Relaxed point defects in GaInTe2 (R3m)

Each is one defect in a periodic cell, named by the atoms that it adds and removes. Nearby atoms may have rearranged, and its site needn't be the most stable one. Unless it was free, the lattice is the bulk crystal's, which may come from another functional.

One interstitial Ga atom (Ga25In24Te48, charge +1), relaxed in r2SCAN+rVV10:
97
Lattice="-4.1832 12.0759 8.7156 12.5496 2.4152 -8.7156 -6.2748 13.2834 -8.7156" pbc="T T T"
In 6.291 15.706 -14.718
Te 6.295 13.271 -13.305
Te 4.182 16.916 -13.306
Te 6.279 10.835 -9.954
Te 8.367 7.235 -9.907
Te 2.09 10.868 -9.932
Te -0.006 14.498 -9.9
Te 4.152 14.514 -9.948
Te 2.084 18.119 -9.9
Te 4.196 21.725 -9.88
Te 2.13 25.332 -9.769
Ga 6.275 13.287 -8.853
Ga 6.276 6.035 -8.675
Ga 0.022 9.661 -8.67
Ga 4.179 9.656 -8.726
Ga 8.38 9.66 -8.721
Ga -2.076 13.277 -8.659
Ga 2.088 13.278 -8.712
Ga -4.18 16.903 -8.66
Ga 0 16.907 -8.672
Ga 4.191 16.92 -8.716
Ga -2.096 20.512 -8.653
Ga 2.101 20.52 -8.658
Ga 10.46 6.108 -8.625
Ga -6.236 13.3 -8.603
Ga 0.002 24.097 -8.595
In 6.268 13.289 -6.269
In 2.097 6.038 -6.07
In 6.274 6.034 -6.066
In 4.119 9.632 -6.12
In 8.438 9.632 -6.113
In 0.007 9.658 -6.061
In 2.054 13.245 -6.105
In -2.087 13.28 -6.051
In -4.181 16.908 -6.053
In 0.002 16.909 -6.066
In 4.203 16.973 -6.109
In 8.355 2.414 -6.01
In 10.46 6.059 -6.017
In -4.144 9.641 -6.005
In -2.095 20.519 -6.045
In 2.098 20.526 -6.048
In -0.002 24.13 -5.992
Te 6.28 10.875 -4.738
Te 4.202 14.489 -4.715
Te 6.255 3.63 -4.59
Te 0.014 7.243 -4.611
Te 4.187 7.255 -4.618
Te 8.346 7.265 -4.597
Te -2.059 10.874 -4.579
Te 2.104 10.869 -4.606
Te -4.162 14.502 -4.583
Te 0.021 14.487 -4.618
Te -6.26 18.12 -4.585
Te -2.085 18.103 -4.6
Te 2.108 18.096 -4.613
Te 6.286 18.111 -4.604
Te -4.189 21.708 -4.582
Te 0.002 21.705 -4.578
Te 4.196 21.708 -4.582
Te -2.109 25.348 -4.581
Ga 6.315 13.263 -2.884
Te 2.099 1.198 -1.158
Te 0.002 4.826 -1.17
Te 4.18 4.824 -1.172
Te -2.076 8.436 -1.222
Te 2.088 8.44 -1.161
Te 6.275 8.442 -1.155
Te -4.148 12.09 -1.239
Te 0.008 12.068 -1.181
Te -6.269 15.706 -1.217
Te -2.074 15.699 -1.19
Te 2.097 15.691 -1.174
Te -4.175 19.321 -1.171
Te 0.005 19.308 -1.196
Te -6.26 22.938 -1.164
Te 4.166 12.044 -1.086
Te 6.28 15.719 -1.086
Ga -0.006 7.236 0.048
Ga -2.09 10.847 -0.004
Ga -4.179 14.498 -0.007
Ga 0.003 14.483 0.043
Ga -6.259 18.101 0.045
Ga -2.083 18.11 0.037
Ga 2.032 10.819 0.095
Ga 4.15 14.495 0.1
Ga -8.278 21.684 0.106
In -2.036 10.815 2.603
In -4.187 14.562 2.6
In 0.005 7.233 2.656
In 2.073 10.843 2.703
In 0.002 14.485 2.651
In -6.262 18.118 2.654
Te -4.189 12.068 3.981
Te -2.09 8.448 4.114
Te -0.029 12.075 4.119
Te -2.094 15.694 4.095

Ga in place of one Te atom (Ga25In24Te47, charge -1), relaxed in r2SCAN+rVV10:
96
Lattice="-4.1832 12.0759 8.7156 12.5496 2.4152 -8.7156 -6.2748 13.2834 -8.7156" pbc="T T T"
In 6.301 15.686 -14.968
Te 4.177 16.913 -13.531
Te 6.263 13.323 -13.369
Te 8.326 7.303 -9.939
Te 2.09 10.875 -9.875
Te 6.253 10.897 -9.873
Te 0.029 14.487 -9.882
Te 4.189 14.505 -9.88
Te 2.096 18.109 -9.887
Te 4.202 21.712 -9.881
Ga 10.461 5.998 -8.895
Ga 6.282 6.031 -8.706
Ga -0.015 9.668 -8.67
Ga 4.175 9.661 -8.66
Ga 8.343 9.663 -8.674
Ga -2.086 13.292 -8.68
Ga 2.108 13.294 -8.654
Ga 0.005 16.904 -8.669
Ga -2.082 20.519 -8.672
Ga 2.095 20.524 -8.67
Ga 6.261 13.297 -8.644
Ga 4.17 16.909 -8.647
In 8.329 2.388 -6.249
In 10.463 6.086 -6.25
In 2.097 6.039 -6.053
In 6.305 6.019 -6.092
In 8.367 9.633 -6.067
In -4.203 9.678 -6.072
In -0.019 9.67 -6.064
In 4.184 9.652 -6.052
In -2.118 13.295 -6.074
In -4.217 16.892 -6.095
In -0.012 16.905 -6.06
In -2.092 20.528 -6.063
In 2.09 20.538 -6.061
In -0.01 24.184 -6.093
In 2.092 13.287 -6.041
In 6.268 13.288 -6.035
In 4.172 16.908 -6.037
Te 6.315 3.609 -4.64
Te 4.21 7.227 -4.622
Te 8.396 7.217 -4.64
Te -0.001 7.253 -4.609
Te -2.106 10.879 -4.616
Te 2.083 10.862 -4.609
Te 6.28 10.862 -4.61
Te -4.223 14.478 -4.646
Te -0.013 14.487 -4.613
Te 4.184 14.499 -4.568
Te -6.3 18.083 -4.63
Te -2.119 18.102 -4.631
Te 2.074 18.124 -4.603
Te 6.265 18.103 -4.567
Te -4.186 21.736 -4.625
Te -0.002 21.761 -4.632
Te 4.178 21.752 -4.61
Te -2.08 25.399 -4.627
Te 2.158 1.208 -1.228
Te 4.195 4.824 -1.177
Te 0.037 4.883 -1.239
Te 2.102 8.448 -1.173
Te 6.283 8.442 -1.174
Te 4.156 12.02 -1.237
Te 8.4 12.017 -1.224
Te -6.285 15.684 -1.154
Te -2.128 15.697 -1.155
Te 2.015 15.701 -1.223
Te -4.192 19.319 -1.16
Te -0.018 19.329 -1.172
Te -6.277 22.942 -1.181
Te -2.095 8.461 -1.149
Te -4.186 12.071 -1.141
Te -0.012 12.068 -1.147
Ga 6.261 15.707 -0.747
Ga 4.218 14.513 -0.18
Ga 8.32 14.519 -0.184
Ga 2.075 3.613 0.006
Ga 0.019 7.234 0.039
Ga 2.112 10.858 0.041
Ga 6.273 10.884 0.008
Ga -0.016 14.502 0.046
Ga -8.371 21.725 0.039
Ga -2.094 10.864 0.084
Ga -4.202 14.487 0.074
Ga -6.277 18.096 0.065
Ga -2.099 18.117 0.056
In 0.008 7.211 2.645
In 2.127 10.877 2.647
In -2.089 10.862 2.696
In -4.192 14.489 2.683
In 0.023 14.499 2.652
In -6.281 18.108 2.678
Te -2.083 8.426 4.1
Te -4.194 12.079 4.149
Te 0.024 12.076 4.099
Te -2.085 15.696 4.105
